Relaxed point defects in PbTa2N2Cl6 (C2/m)

Each is one defect in a periodic cell, named by the atoms that it adds and removes. Nearby atoms may have rearranged, and its site needn't be the most stable one. Unless it was free, the lattice is the bulk crystal's, which may come from another functional.

One interstitial N atom (Cl30N11Pb5Ta10, charge -1), loosely relaxed in r2SCAN+rVV10:
56
Lattice="7.7067 -5.94 -0.1173 -4.2876 -5.94 -7.8195 3.4191 7.92 -7.9368" pbc="T T T"
N 2.969 0.032 -14.941
Ta 2.715 -1.951 -14.702
Cl 0.448 2.09 -14.556
Cl 5.203 -1.947 -14.18
Cl 2.757 -2.088 -12.157
Cl 2.732 1.481 -12.112
Pb 5.074 -3.944 -11.891
Pb 5.151 0.02 -11.822
Cl 7.486 -2.06 -11.637
Cl -0.18 -3.915 -11.518
Cl -0.281 0.024 -11.507
Cl 4.966 -5.941 -9.602
Cl 5.004 -1.997 -9.59
Cl 4.941 1.92 -9.568
Cl -2.698 -3.927 -9.513
Cl 2.161 -3.984 -9.236
Cl 2.088 3.952 -9.208
Cl 2.02 -7.957 -9.149
Ta -0.139 -3.958 -9.051
Ta 7.505 -1.999 -9.084
Cl 2.054 -0.047 -9.137
Ta 7.429 2.012 -9.102
Ta -0.234 -0.053 -8.977
N 7.204 -0.007 -8.868
N -0.538 -5.934 -8.771
N 7.2 -3.971 -8.843
N -0.524 -1.982 -8.76
N 7.126 3.973 -8.849
N -0.109 -3.959 -7.124
N 7.381 -1.985 -7.112
N 7.297 1.988 -7.112
N -0.417 -0.03 -6.991
Ta 7.061 -3.979 -6.882
Ta 7.06 0.006 -6.903
Cl 4.746 -8.005 -6.732
Ta -0.693 -5.915 -6.729
Cl 4.777 -3.954 -6.656
Ta -0.684 -2.008 -6.71
Cl 4.775 -0.034 -6.669
Cl 4.715 3.986 -6.665
Cl 9.546 0.044 -6.382
Cl 1.835 -5.977 -6.221
Cl 1.838 -1.964 -6.195
Cl 1.836 1.932 -6.239
N -0.447 -3.962 -5.781
Cl 7.073 -3.829 -4.327
Cl 7.082 -0.043 -4.338
Cl -0.71 -1.472 -4.18
Pb 1.288 -3.981 -4.138
Pb 9.35 -1.987 -4.066
Pb 1.703 -0.032 -3.87
Cl 3.986 -5.968 -3.673
Cl 4.027 -1.931 -3.682
Cl 1.512 -1.939 -1.664
Cl 6.3 -5.849 -1.332
Ta 4.013 -1.94 -1.187

One interstitial N atom (Cl30N11Pb5Ta10, charge -3), loosely relaxed in r2SCAN+rVV10:
56
Lattice="7.7067 -5.94 -0.1173 -4.2876 -5.94 -7.8195 3.4191 7.92 -7.9368" pbc="T T T"
Ta 2.762 -1.817 -14.698
Cl 0.507 2.114 -14.632
Cl 5.235 -1.938 -14.183
Cl 2.805 -2.068 -12.183
Cl 2.702 1.357 -12.107
Pb 5.262 0.088 -11.895
Pb 5.119 -3.992 -11.84
Cl -0.157 -3.825 -11.805
Cl 7.47 -2.099 -11.619
Cl -0.315 0.024 -11.511
Cl -2.672 -3.921 -9.687
Cl 4.958 -5.991 -9.613
Cl 2.198 -4.065 -9.606
Cl 4.99 -2.015 -9.55
Cl 4.949 1.863 -9.499
Ta -0.126 -3.978 -9.29
Cl 2.081 3.923 -9.153
Cl 2.053 -7.869 -9.059
Cl 2.024 -0.148 -9.129
Ta 7.431 2.081 -9.058
Ta 7.418 -2.043 -9.03
Ta -0.289 -0.201 -8.909
N 7.248 -0.006 -8.878
N -0.552 -5.837 -8.764
N 7.205 -4.025 -8.848
N -0.557 -2.086 -8.78
N 7.164 4.035 -8.843
N 0.306 -3.943 -7.441
N 7.343 -2.01 -7.107
N 7.271 2.011 -7.101
N -0.423 -7.802 -6.963
N -0.428 -0.117 -6.969
Ta 7.048 -4.107 -6.905
Ta 7.083 0.025 -6.937
Cl 4.781 -8.026 -6.815
Cl 4.76 -4.017 -6.681
Cl 4.786 -0.066 -6.687
Cl 4.743 4.077 -6.691
Ta -0.578 -5.554 -6.613
Ta -0.592 -2.35 -6.608
Cl 9.569 0.064 -6.441
Cl 1.836 1.904 -6.319
Cl 1.84 -5.902 -6.031
Cl 1.851 -2.067 -6.022
N -0.885 -3.95 -5.44
Cl 7.071 -3.787 -4.371
Cl 7.14 -0.085 -4.379
Cl -0.722 -1.336 -4.183
Pb 1.674 3.897 -4.104
Pb 1.854 -0.14 -3.981
Cl 4.015 -5.986 -3.622
Pb 0.393 -3.963 -3.61
Cl 4.123 -1.831 -3.63
Cl 1.537 -1.816 -1.638
Cl 6.314 -5.8 -1.289
Ta 4.03 -1.803 -1.09

One interstitial N atom (Cl30N11Pb5Ta10, charge +2, atomic moments summing to 0.7 μB), loosely relaxed in r2SCAN+rVV10:
56
Lattice="7.7067 -5.94 -0.1173 -4.2876 -5.94 -7.8195 3.4191 7.92 -7.9368" pbc="T T T"
N 3.005 -0.052 -14.918
Ta 2.704 -2.029 -14.72
Cl 0.505 1.845 -14.283
Cl 5.221 -1.957 -14.157
Cl 2.668 -2.504 -12.293
Pb 5.643 0.109 -12.076
Pb 5.095 -3.885 -11.975
Cl 2.953 0.746 -12.049
Cl 7.682 -2.231 -11.743
Cl -0.188 -0.413 -11.451
Cl 5.122 -1.899 -9.865
Cl 5.104 1.961 -9.747
Cl 5.002 -6.054 -9.64
Cl -2.69 -3.942 -9.614
Ta -0.209 -4.01 -9.298
Ta 7.634 -1.924 -9.295
Cl 2.202 3.921 -9.266
Cl 2.07 -3.95 -9.246
Ta 7.61 2.069 -9.222
Cl 2.042 -7.766 -9.138
N 7.379 0.042 -9.068
N 7.295 -3.997 -8.992
Cl 1.994 -0.207 -9.038
Ta -0.264 0.034 -9.045
N -0.403 -5.686 -8.354
N -0.472 -2.294 -8.419
N 7.4 -1.936 -7.318
N 7.392 1.994 -7.278
Ta 6.992 -3.83 -6.993
Ta 7.111 0.027 -7.049
N -0.559 0.077 -7.035
Cl 4.725 -3.733 -6.887
Cl 4.838 0.02 -6.891
Cl 4.727 3.931 -6.797
Cl 4.619 -7.897 -6.64
Ta -0.786 -1.745 -6.615
Cl 9.584 0.021 -6.474
Ta -0.627 -6.153 -6.418
Cl 1.776 1.962 -6.334
Cl 1.809 -5.736 -6.153
Cl 1.643 -2.061 -6.154
N -0.832 -3.881 -5.856
N -0.491 -4.433 -4.88
Cl 6.98 -3.777 -4.484
Cl 7.061 -0.068 -4.514
Pb 9.28 -1.86 -4.252
Cl -0.806 -1.492 -4.084
Pb 1.476 0.117 -4.044
Cl 4.203 -5.522 -3.791
Cl 4.076 1.845 -3.823
Pb 1.913 -3.761 -3.648
Cl 4.031 -1.731 -3.641
Cl 1.607 -1.702 -1.562
Cl 6.46 -5.734 -1.342
Ta 4.061 -1.896 -1.129
N 3.804 -3.853 -0.997

One interstitial N atom (Cl30N11Pb5Ta10, charge -2, atomic moments summing to 0.8 μB), loosely relaxed in r2SCAN+rVV10:
56
Lattice="7.7067 -5.94 -0.1173 -4.2876 -5.94 -7.8195 3.4191 7.92 -7.9368" pbc="T T T"
Ta 2.746 -1.872 -14.698
Cl 0.449 2.091 -14.586
Cl 5.224 -1.945 -14.184
Cl 2.79 -2.081 -12.175
Cl 2.661 1.415 -12.101
Pb 5.135 -3.978 -11.873
Pb 5.193 0.053 -11.861
Cl -0.181 -3.86 -11.706
Cl 7.488 -2.07 -11.647
Cl -0.296 -0.006 -11.51
Cl 4.977 -5.968 -9.605
Cl -2.684 -3.915 -9.609
Cl 5.032 -2.022 -9.573
Cl 2.17 -4.035 -9.478
Cl 4.935 1.87 -9.508
Ta -0.141 -3.97 -9.199
Cl 2.116 3.94 -9.232
Cl 2.044 -7.891 -9.079
Ta 7.489 -2.022 -9.066
Cl 2.051 -0.148 -9.126
Ta 7.429 2.052 -9.085
N 7.235 -4.009 -8.856
Ta -0.251 -0.13 -8.923
N 7.251 -0.007 -8.886
N 7.148 4.018 -8.853
N -0.565 -5.873 -8.74
N -0.553 -2.047 -8.741
N 0.168 -3.953 -7.31
N 7.39 -2.002 -7.124
N 7.28 2.004 -7.117
N -0.428 -7.835 -6.978
N -0.404 -0.079 -6.974
Ta 7.07 -4.05 -6.899
Ta 7.09 0.013 -6.933
Cl 4.741 -7.998 -6.764
Ta -0.661 -5.706 -6.683
Cl 4.783 -3.978 -6.683
Ta -0.658 -2.21 -6.671
Cl 4.801 -0.077 -6.686
Cl 4.736 4.034 -6.68
Cl 9.575 0.061 -6.431
Cl 1.855 1.917 -6.293
Cl 1.802 -5.917 -6.047
Cl 1.824 -2.051 -6.033
N -0.78 -3.957 -5.537
Cl 7.075 -3.799 -4.361
Cl 7.137 -0.055 -4.373
Cl -0.765 -1.406 -4.18
Pb 1.678 3.921 -4.055
Pb 1.772 -0.098 -3.948
Pb 0.75 -3.981 -3.816
Cl 3.976 -5.979 -3.643
Cl 4.095 -1.801 -3.64
Cl 1.524 -1.856 -1.641
Cl 6.307 -5.801 -1.318
Ta 4.028 -1.873 -1.12

One interstitial Ta atom (Cl30N10Pb5Ta11, charge +5), loosely relaxed in r2SCAN+rVV10:
56
Lattice="7.7067 -5.94 -0.1173 -4.2876 -5.94 -7.8195 3.4191 7.92 -7.9368" pbc="T T T"
N 3.101 -0.117 -14.943
Cl 5.771 -2.009 -14.606
Cl 0.489 1.537 -14.457
Cl 3.013 -2.013 -12.421
Cl 7.973 -2.047 -12.239
Cl 2.861 1.778 -12.142
Pb 5.116 -4.129 -11.911
Pb 5.179 0.091 -11.91
Cl -0.181 -0.085 -11.487
Cl -0.544 -3.936 -11.327
Cl 5.321 -1.978 -9.878
Cl 5.04 -5.935 -9.632
Cl 4.972 1.791 -9.617
Cl 2.053 -7.856 -9.309
Cl 2.16 3.952 -9.294
Cl 1.92 -3.928 -9.153
Cl 2.072 -0.097 -9.157
Ta 7.543 1.967 -9.198
Cl -2.977 -3.981 -9.039
Ta -0.327 -3.955 -8.965
Ta 7.641 -1.963 -8.977
Ta -0.187 0.037 -9.032
N 7.295 0.019 -8.869
N 7.307 -3.952 -8.816
N -0.403 -5.94 -8.622
N -0.442 -1.998 -8.598
N 7.344 2.047 -7.186
N 7.436 -1.931 -7.079
Ta 6.736 3.914 -7.012
N -1.023 -3.996 -6.858
N -0.38 0.047 -6.932
Ta 7.032 0.094 -6.885
Ta 7.023 -3.92 -6.827
Cl 4.518 3.915 -6.802
Cl 4.729 -7.558 -6.662
Ta -0.375 -6.156 -6.694
Cl 4.767 -3.862 -6.745
Ta -0.438 -1.824 -6.665
Cl 4.774 -0.032 -6.732
Ta -2.942 -4.013 -6.524
Cl 1.897 -5.758 -6.359
Cl 9.574 0.076 -6.418
Cl 1.862 -2.146 -6.291
Cl 1.868 1.934 -6.256
Pb 9.285 -1.893 -4.367
Cl 7.051 0.126 -4.366
Cl 7.085 -3.881 -4.319
Cl -0.646 -1.898 -4.186
Pb 1.609 -0.032 -4.104
Cl 4 -5.805 -3.748
Cl 3.984 -1.934 -3.728
Pb 1.635 -3.925 -3.503
Cl 1.564 -1.777 -1.634
Cl 6.368 -5.956 -1.489
Ta 4.09 -2.004 -1.277
N 3.647 -3.943 -1.04

One interstitial Ta atom (Cl30N10Pb5Ta11, charge +4, atomic moments summing to 0.7 μB), loosely relaxed in r2SCAN+rVV10:
56
Lattice="7.7067 -5.94 -0.1173 -4.2876 -5.94 -7.8195 3.4191 7.92 -7.9368" pbc="T T T"
N 3.117 -0.137 -14.97
Cl 5.785 -2.016 -14.492
Cl 0.485 1.517 -14.482
Cl 2.99 -2.008 -12.421
Cl 8.057 -2.066 -12.199
Cl 2.845 1.697 -12.159
Pb 5.177 0.076 -12.018
Pb 5.14 -4.11 -11.929
Cl -0.188 -0.04 -11.493
Cl -0.568 -3.932 -11.274
Cl 5.34 -1.95 -9.921
Cl 4.974 1.763 -9.665
Cl 5.026 -5.882 -9.642
Cl 2.061 -7.87 -9.294
Cl 2.171 3.957 -9.266
Ta 7.528 1.979 -9.198
Cl 1.924 -3.92 -9.105
Cl 2.069 -0.114 -9.148
Cl -2.986 -3.982 -8.974
Ta 7.638 -1.96 -8.962
Ta -0.191 0.027 -9.003
N 7.014 3.954 -8.996
Ta -0.315 -3.958 -8.867
N 7.291 0.024 -8.868
N 7.288 -3.928 -8.817
N -0.473 -5.98 -8.677
N -0.524 -1.958 -8.637
N 7.348 2.051 -7.184
N 7.441 -1.918 -7.064
Ta 6.732 3.918 -7.036
N -0.91 -3.998 -6.863
N -0.36 0.064 -6.942
Ta 7.03 0.097 -6.895
Ta 7.045 -3.922 -6.836
Cl 4.51 3.922 -6.791
Cl 4.71 -7.529 -6.666
Ta -0.452 -6.135 -6.717
Cl 4.785 -3.858 -6.71
Ta -0.52 -1.839 -6.681
Cl 4.768 -0.02 -6.738
Ta -2.915 -4.003 -6.49
Cl 9.577 0.074 -6.427
Cl 1.843 -5.784 -6.349
Cl 1.808 -2.123 -6.28
Cl 1.889 1.956 -6.275
Cl 7.069 0.132 -4.373
Cl 7.135 -3.885 -4.307
Pb 9.319 -1.922 -4.335
Cl -0.649 -1.843 -4.19
Pb 1.674 -0.051 -4.138
Cl 4.023 -5.814 -3.761
Cl 3.996 -2.012 -3.745
Pb 1.682 -3.932 -3.551
Cl 1.549 -1.81 -1.674
Cl 6.356 -5.915 -1.473
Ta 4.1 -2.001 -1.254

One interstitial Pb atom (Cl30N10Pb6Ta10, charge +4), loosely relaxed in r2SCAN+rVV10:
56
Lattice="7.7067 -5.94 -0.1173 -4.2876 -5.94 -7.8195 3.4191 7.92 -7.9368" pbc="T T T"
Ta 2.783 -1.967 -14.713
Cl 0.407 1.828 -14.581
Cl 5.31 -2.325 -14.392
Cl 2.855 2.06 -12.261
Cl 2.874 -2.039 -12.182
Pb 4.999 -4.023 -11.746
Cl -0.076 -3.908 -11.641
Cl 7.06 -1.864 -11.598
Cl -0.248 0.018 -11.521
Pb 4.571 -0.061 -10.839
Cl -2.558 -3.892 -9.619
Cl 5.041 -6.151 -9.516
Cl 2.18 -4.129 -9.451
Ta -0.091 -3.997 -9.265
Cl 4.826 -2.275 -9.267
Cl 4.756 2.251 -9.262
Cl 1.927 4.087 -9.312
Cl 2.162 -7.915 -9.248
Cl 2.086 0.041 -9.223
Ta 7.392 -1.99 -9.096
Ta -0.249 -0.007 -9.052
Ta 7.322 1.961 -9.119
N 7.219 -4.005 -8.864
N 6.944 0.001 -8.875
N -0.531 -5.898 -8.755
N -0.27 -2.101 -8.712
N 7.303 -1.988 -7.122
N 7.216 2.001 -7.144
N -0.111 -7.841 -6.992
N -0.315 -0.05 -7.02
N 0.196 -4.143 -6.937
Ta 7.104 -3.973 -6.856
Ta 6.963 0.002 -6.859
Ta -0.782 -5.998 -6.797
Ta -0.207 -1.952 -6.77
Cl 5.263 -8.712 -6.626
Pb 2.698 -7.717 -6.551
Cl 4.844 -4.169 -6.554
Cl 4.709 0.028 -6.57
Cl 4.829 4.205 -6.611
Cl 1.721 -4.86 -6.504
Cl 9.465 0.077 -6.437
Cl 1.888 1.982 -6.355
Cl 2.109 -1.85 -6.341
Cl 7.183 -3.996 -4.345
Cl 7.07 -0.128 -4.339
Cl -0.466 -1.81 -4.243
Pb 1.718 4.015 -4.212
Pb 1.752 0.106 -4.027
Cl 3.561 -6.043 -3.721
Cl 4.128 -2.023 -3.659
Pb 1.528 -3.879 -3.546
Cl 6.134 -6.027 -1.557
Cl 1.592 -1.857 -1.586
Ta 4.057 -1.953 -1.248
N 3.758 -3.893 -0.924

One interstitial Pb atom (Cl30N10Pb6Ta10, charge +2), loosely relaxed in r2SCAN+rVV10:
56
Lattice="7.7067 -5.94 -0.1173 -4.2876 -5.94 -7.8195 3.4191 7.92 -7.9368" pbc="T T T"
N 3.018 -0.025 -14.943
Ta 2.532 -1.965 -14.654
Cl 0.581 1.841 -14.411
Cl 4.97 -2.052 -13.85
Cl 2.79 2.116 -12.164
Cl 2.484 -1.849 -12.141
Cl 0.044 -4.07 -11.557
Cl 7.299 -1.925 -11.598
Cl -0.305 0.207 -11.561
Pb 4.939 -4.065 -11.495
Pb 4.808 -0.008 -11.545
Cl -2.444 -3.929 -9.823
Cl 5.056 -6.109 -9.544
Cl 4.826 2.027 -9.469
Cl 4.883 -1.995 -9.449
Cl 2.012 -7.887 -9.28
Cl 2.127 0.079 -9.301
Cl 2.029 4.089 -9.247
Cl 2.263 -4.078 -9.131
Ta 7.477 -1.967 -9.108
Ta 7.29 1.983 -9.05
Ta -0.003 -3.97 -9.042
Ta -0.149 0.031 -9.034
N 7.173 -3.942 -8.896
N -0.414 -5.935 -8.75
N -0.323 -1.991 -8.798
N 7.069 -0.002 -8.819
N 7.039 3.956 -8.841
Pb 3.488 -9.876 -7.843
N 7.396 -1.987 -7.107
N -0.198 0.016 -7.059
N 7.166 2 -7.074
N -0.272 -3.955 -7.044
Ta 7.092 -3.961 -6.892
Ta -0.474 -5.924 -6.776
Ta -0.416 -1.966 -6.819
Ta 7.003 -0.022 -6.846
Cl 4.556 4.101 -6.748
Cl 4.951 -7.746 -6.568
Cl 4.837 -4.077 -6.634
Cl 4.727 -0.091 -6.58
Cl 2.015 -2.065 -6.399
Cl 9.495 0.172 -6.429
Cl 1.976 2.001 -6.433
Cl 1.881 -6.035 -6.249
Cl 7.267 -3.996 -4.404
Pb 1.891 4.023 -4.37
Cl -0.424 -1.884 -4.289
Cl 7.142 -0.205 -4.308
Pb 2.049 -0.018 -4.328
Pb 1.699 -3.962 -3.882
Cl 4.07 -2.124 -3.709
Cl 3.873 -6.031 -3.63
Cl 1.566 -1.835 -1.693
Cl 6.216 -5.977 -1.43
Ta 3.945 -2.005 -1.157

Cl in place of one N atom (Cl31N9Pb5Ta10, charge +2), loosely relaxed in r2SCAN+rVV10:
55
Lattice="7.7067 -5.94 -0.1173 -4.2876 -5.94 -7.8195 3.4191 7.92 -7.9368" pbc="T T T"
N 2.972 0.005 -14.82
Ta 2.739 -1.962 -14.61
Cl 0.423 2.047 -14.496
Cl 5.297 -1.821 -14.336
Pb 5.579 -4.006 -12.667
Cl 2.929 -2.207 -12.146
Cl 2.676 2.154 -12.112
Pb -2.3 -2.071 -11.84
Pb 4.911 -0.037 -11.809
Cl 7.328 -1.603 -11.742
Cl -0.142 -0.265 -11.675
Cl -0.049 -4.044 -11.457
Cl 6.331 -3.958 -9.784
Cl 4.973 -6.519 -9.657
Cl 5.031 2.069 -9.59
Cl -2.571 -3.98 -9.504
Cl 4.814 -1.456 -9.467
Cl 1.866 3.767 -9.276
Ta 7.33 -1.766 -9.203
Cl 1.939 0.298 -9.225
Cl 2.027 -7.904 -9.12
Cl 2.178 -4.092 -9.079
Ta -0.292 -0.194 -9.086
Ta 7.554 2.058 -9.095
Ta -0.086 -4.029 -8.944
N 7.276 0.076 -8.829
N 7.209 3.972 -8.763
N -0.284 -2.035 -8.702
N -0.489 -5.946 -8.63
N 7.158 -2.201 -7.316
N -0.543 0.226 -7.223
N 7.42 1.95 -7.048
N -0.354 -3.919 -6.924
Ta 7.102 0.061 -6.806
Ta -0.558 -2.006 -6.682
Cl 4.76 3.828 -6.657
Cl 4.873 -7.901 -6.65
Ta -0.674 -5.931 -6.647
Cl 4.657 -3.965 -6.554
Cl 9.613 -0.267 -6.636
Cl 4.839 0.105 -6.577
Ta 6.942 -3.956 -6.484
Cl 1.879 -1.805 -6.284
Cl 1.792 -5.93 -6.178
Cl 1.732 1.881 -6.203
Cl 7.286 -0.16 -4.41
Cl 6.986 -3.918 -4.172
Cl -0.567 -1.748 -4.232
Pb 1.761 -4.044 -3.915
Pb 1.912 -0.083 -3.863
Cl 4.075 -5.864 -3.642
Cl 4.081 -1.964 -3.628
Cl 1.584 -1.991 -1.62
Cl 6.402 -5.882 -1.34
Ta 4.049 -1.968 -1.083

Cl in place of one Ta atom (Cl31N10Pb5Ta9, charge -2), loosely relaxed in r2SCAN+rVV10:
55
Lattice="7.7067 -5.94 -0.1173 -4.2876 -5.94 -7.8195 3.4191 7.92 -7.9368" pbc="T T T"
Cl 0.039 1.809 -14.887
Ta 2.806 -2.053 -14.684
Cl 2.063 1.239 -14.25
Cl 5.215 -1.809 -14.164
Cl 2.74 -1.688 -12.187
Pb 5.215 -3.926 -11.76
Pb 5.034 0.225 -11.841
Cl 2.93 2.126 -11.734
Cl -0.207 -3.663 -11.638
Cl 7.449 -2.032 -11.601
Cl -0.224 0.243 -11.538
Cl 5.021 -5.93 -9.643
N -0.523 -5.939 -9.464
Cl -2.727 -3.889 -9.511
Cl 4.974 -2.022 -9.545
Cl 5.114 2.091 -9.537
Cl 2.135 -4.01 -9.184
Cl 2.112 -0.021 -9.158
Cl 2.092 -7.806 -9.083
Ta 7.533 2.013 -9.077
Cl 2.043 4.06 -9.097
Ta 7.469 -1.984 -9.044
Ta -0.176 -0.065 -8.976
Ta -0.162 -4.012 -8.949
N 7.221 -3.954 -8.852
N -0.453 -1.995 -8.841
N 7.175 0.013 -8.805
N -0.655 -7.817 -7.186
N -0.305 -3.977 -7.099
N 7.291 -1.992 -7.07
N -0.339 -0.035 -7.034
N 7.318 1.974 -7.03
Ta 7.083 -4.03 -6.889
Ta 6.988 -0.029 -6.852
Ta -0.597 -2.097 -6.792
Cl 4.811 -7.956 -6.743
Cl 4.793 -4.073 -6.682
Cl 4.698 0.041 -6.688
Cl 4.782 3.968 -6.736
Cl 1.884 -1.969 -6.311
Cl 9.462 -0.013 -6.294
Cl 1.84 2.001 -6.271
Cl 2.002 -6.086 -6.094
Pb 1.559 -4.002 -4.304
Cl 7.11 -3.933 -4.337
Cl -0.621 -2.032 -4.295
Cl 6.977 -0.03 -4.308
Pb 9.31 -2.062 -4.139
Cl 4.175 -2.304 -3.802
Cl 4.208 -6.016 -3.585
Pb 2.268 0.048 -3.61
Cl 1.625 -2.175 -1.792
Ta 4.093 -1.809 -1.394
Cl 6.426 -6.022 -1.257
N 3.982 -3.948 -0.834

Cl in place of one Ta atom (Cl31N10Pb5Ta9, charge -4), loosely relaxed in r2SCAN+rVV10:
55
Lattice="7.7067 -5.94 -0.1173 -4.2876 -5.94 -7.8195 3.4191 7.92 -7.9368" pbc="T T T"
Ta 2.744 -2.065 -14.764
Cl -0.12 2.223 -14.301
Cl 5.155 -1.557 -14.233
Cl 2.593 0.98 -13.799
Pb 5.828 -3.826 -12.609
Cl 2.727 -2.054 -12.233
Pb 4.64 0.237 -11.898
Pb 4.991 -7.901 -11.795
Cl -0.287 -3.717 -11.59
Cl 7.448 -1.671 -11.605
Cl -0.167 -0.055 -11.557
Cl 2.749 2.442 -11.633
Cl 5.049 -5.951 -9.628
Cl 4.961 -2.024 -9.601
Cl 5.141 2.034 -9.626
N -0.641 -5.968 -9.423
Cl -2.793 -3.884 -9.416
Cl 2.026 -7.804 -9.181
Cl 2.068 -4.118 -9.162
Cl 2.093 -0.037 -9.194
Ta 7.349 -1.99 -9.092
Ta 7.629 1.98 -9.126
Cl 1.952 4.068 -9.084
Ta -0.225 -0.106 -8.97
Ta -0.224 -4.091 -8.894
N 7.25 -3.968 -8.893
N -0.447 -2.046 -8.808
N 7.172 0.035 -8.828
N -0.594 -7.929 -7.201
N 7.209 -1.985 -7.118
N 7.503 1.965 -7.061
N -0.343 -4.01 -7.038
N -0.348 -0.041 -7.041
Ta 7.114 -4.016 -6.92
Ta 7.031 0.005 -6.886
Ta -0.576 -2.123 -6.773
Cl 4.734 3.828 -6.791
Cl 4.837 -7.929 -6.696
Cl 4.814 -4.067 -6.713
Cl 4.734 0.128 -6.715
Cl 1.899 -2.004 -6.351
Cl 9.517 -0.241 -6.39
Cl 1.821 2.013 -6.289
Cl 2.158 -5.993 -5.991
Cl 7.102 -3.906 -4.365
Cl 7.024 -0.056 -4.361
Cl -0.554 -1.902 -4.285
Pb 1.616 -3.979 -4.202
Cl 4.076 -2.223 -3.831
Cl 4.303 -5.951 -3.599
Pb 2.187 0.02 -3.533
Cl 1.504 -2.17 -1.724
Cl 6.494 -6.042 -1.271
Ta 3.98 -1.853 -1.274
N 3.883 -4.003 -0.933

Cl in place of one Ta atom (Cl31N10Pb5Ta9, charge -1, atomic moments summing to 0.8 μB), loosely relaxed in r2SCAN+rVV10:
55
Lattice="7.7067 -5.94 -0.1173 -4.2876 -5.94 -7.8195 3.4191 7.92 -7.9368" pbc="T T T"
Cl 0.046 1.924 -15.064
Ta 2.847 -2.094 -14.636
Cl 1.945 1.304 -14.269
Cl 5.229 -1.798 -14.175
Cl 2.784 -1.664 -12.153
Pb 5.101 0.175 -11.878
Cl 2.929 2.011 -11.767
Pb 5.159 -3.968 -11.669
Cl -0.194 -3.717 -11.635
Cl 7.461 -2.047 -11.59
Cl -0.23 0.217 -11.529
Cl 5.023 -5.957 -9.603
Cl -2.712 -3.853 -9.538
Cl 5.002 -1.991 -9.517
Cl 5.076 2.079 -9.494
N -0.541 -5.966 -9.446
Cl 2.138 -4.046 -9.161
Cl 2.051 -7.855 -9.106
Cl 2.109 -0.029 -9.141
Ta 7.459 2.025 -9.091
Cl 2.063 4.04 -9.103
Ta 7.491 -1.997 -9.043
Ta -0.173 -0.087 -8.962
Ta -0.152 -4.05 -8.943
N 7.248 -3.96 -8.838
N -0.432 -2.021 -8.813
N 7.228 0.03 -8.776
N 7.374 4.008 -8.717
N -0.676 -7.618 -7.18
N -0.32 -4.015 -7.084
N 7.316 -1.996 -7.057
N -0.359 -0.053 -7.019
N 7.264 1.996 -7.006
Ta 7.098 -4.048 -6.874
Ta -0.61 -2.112 -6.777
Ta 7.028 -0.062 -6.826
Cl 4.805 -7.989 -6.732
Cl 4.811 -4.049 -6.666
Cl 4.736 0.004 -6.659
Cl 4.821 4.108 -6.693
Cl 1.876 -1.965 -6.307
Cl 9.491 0.052 -6.31
Cl 1.864 1.972 -6.276
Cl 2.003 -6.127 -6.148
Pb 1.523 -4.063 -4.385
Cl 7.147 -3.946 -4.331
Cl -0.633 -2.044 -4.286
Cl 7.022 -0.009 -4.287
Pb 1.689 3.891 -4.043
Cl 4.198 -2.247 -3.84
Cl 4.153 -5.917 -3.588
Pb 2.163 0.082 -3.644
Cl 1.62 -2.228 -1.826
Ta 4.059 -1.861 -1.492
Cl 6.368 -5.963 -1.305

Cl in place of one Ta atom (Cl31N10Pb5Ta9, charge -3, atomic moments summing to 0.8 μB), loosely relaxed in r2SCAN+rVV10:
55
Lattice="7.7067 -5.94 -0.1173 -4.2876 -5.94 -7.8195 3.4191 7.92 -7.9368" pbc="T T T"
Ta 2.75 -2.119 -14.751
Cl 5.126 -1.573 -14.207
Cl -0.111 2.278 -14.244
Cl 2.435 1.076 -14.041
Pb 5.794 -3.844 -12.532
Cl 2.662 -1.929 -12.233
Pb 5.017 -7.902 -11.831
Pb 4.623 0.17 -11.702
Cl 2.719 2.356 -11.663
Cl -0.263 -3.729 -11.604
Cl 7.414 -1.638 -11.599
Cl -0.139 -0.007 -11.566
Cl 5.07 -5.94 -9.664
Cl 4.957 -2.045 -9.573
Cl 5.144 2.065 -9.627
N -0.577 -5.972 -9.445
Cl -2.768 -3.911 -9.426
Cl 2.113 -0.039 -9.172
Cl 2.06 -7.792 -9.141
Cl 2.099 -4.109 -9.147
Ta 7.373 -1.99 -9.089
Ta 7.655 1.973 -9.139
Cl 1.969 4.071 -9.104
Ta -0.207 -0.095 -8.982
Ta -0.19 -4.062 -8.905
N 7.259 -3.964 -8.894
N -0.433 -2.036 -8.823
N 7.171 0.041 -8.825
N -0.614 -7.932 -7.243
N -0.338 -3.999 -7.054
N 7.225 -1.988 -7.118
N -0.342 -0.04 -7.05
N 7.487 1.945 -7.04
Ta 7.114 -4.023 -6.917
Ta 7.011 -0.011 -6.879
Ta -0.583 -2.109 -6.78
Cl 4.737 3.848 -6.814
Cl 4.831 -7.912 -6.727
Cl 4.815 -4.095 -6.701
Cl 4.72 0.112 -6.719
Cl 9.524 -0.217 -6.381
Cl 1.885 -1.998 -6.319
Cl 1.828 2.008 -6.293
Cl 2.057 -6.101 -5.896
Cl 7.12 -3.907 -4.36
Cl 7.016 -0.076 -4.357
Cl -0.588 -1.921 -4.284
Pb 1.512 -4.009 -4.198
Cl 4.097 -2.287 -3.837
Cl 4.343 -5.925 -3.582
Pb 2.166 0.07 -3.566
Cl 1.554 -2.151 -1.72
Ta 4.05 -1.844 -1.411
Cl 6.517 -6.06 -1.219
N 3.921 -4.005 -0.906
